Relaxed structures from a DFT study of gaseous SeMeCl; name: chloro(methyl)selenium

They can include metastable forms and fragments. An ion may have rearranged or come apart. Learned potentials proposed many of the starting structures.

The neutral form of SeMeCl (1 C, 1 Cl, 3 H and 1 Se atoms, singlet), relaxed in ωB97X-D3(BJ):
6
pbc="F F F"
Se -0.195 -0.347 1.403
C -0.362 0.283 -0.414
H -1.353 0.738 -0.482
H -0.292 -0.553 -1.106
H 0.402 1.029 -0.62
Cl 1.799 -1.151 1.219

The cation of SeMeCl (1 C, 1 Cl, 3 H and 1 Se atoms, charge +1, doublet), relaxed in ωB97X-D3(BJ):
6
pbc="F F F"
Se -0.319 -0.235 1.362
C -0.304 0.27 -0.484
H -1.27 0.738 -0.679
H -0.17 -0.633 -1.083
H 0.518 0.972 -0.638
Cl 1.544 -1.112 1.522

The anion of SeMeCl (1 C, 1 Cl, 3 H and 1 Se atoms, charge -1, doublet), relaxed in ωB97X-D3(BJ):
6
pbc="F F F"
Se -0.413 -0.279 1.518
C -0.439 0.289 -0.339
H -1.395 0.777 -0.546
H -0.316 -0.578 -0.986
H 0.381 0.984 -0.516
Cl 2.182 -1.193 0.869
